Relaxed crystal structures

HfCuAl2 (P4/mmm), relaxed in r2SCAN:
{"group": "P4/mmm", "cell": {"a": 4.005, "c": 3.948}, "sites": [["Hf", "1a", 0, 0, 0], ["Cu", "1c", 0.5, 0.5, 0], ["Al", "2e", 0, 0.5, 0.5]]}

MgHfAl2 (P4/mmm), relaxed in r2SCAN:
{"group": "P4/mmm", "cell": {"a": 4.195, "c": 4.075}, "sites": [["Hf", "1a", 0, 0, 0], ["Mg", "1c", 0.5, 0.5, 0], ["Al", "2e", 0, 0.5, 0.5]]}

HfZnAl2 (P42/mmc), relaxed in r2SCAN:
{"group": "P4_2/mmc", "cell": {"a": 4.02, "c": 8.085}, "sites": [["Hf", "2e", 0, 0, 0.25], ["Al", "2f", 0.5, 0.5, 0.25], ["Zn", "2c", 0, 0.5, 0], ["Al", "2d", 0, 0.5, 0.5]]}

HfZnAl2 (P3121), relaxed in r2SCAN:
{"group": "P3_121", "cell": {"a": 5.695, "c": 6.987}, "sites": [["Hf", "3a", 0.3353, 0, "1/3"], ["Zn", "3a", 0.8351, 0, "1/3"], ["Al", "6c", 0.3268, 0.495, 0.3303]]}

HfZnAl2 (I4/mmm), relaxed in r2SCAN:
{"group": "I4/mmm", "cell": {"a": 3.995, "c": 16.755}, "sites": [["Hf", "4e", 0, 0, 0.1176], ["Al", "4c", 0, 0.5, 0], ["Al", "4d", 0, 0.5, 0.25], ["Zn", "4e", 0, 0, 0.3766]]}
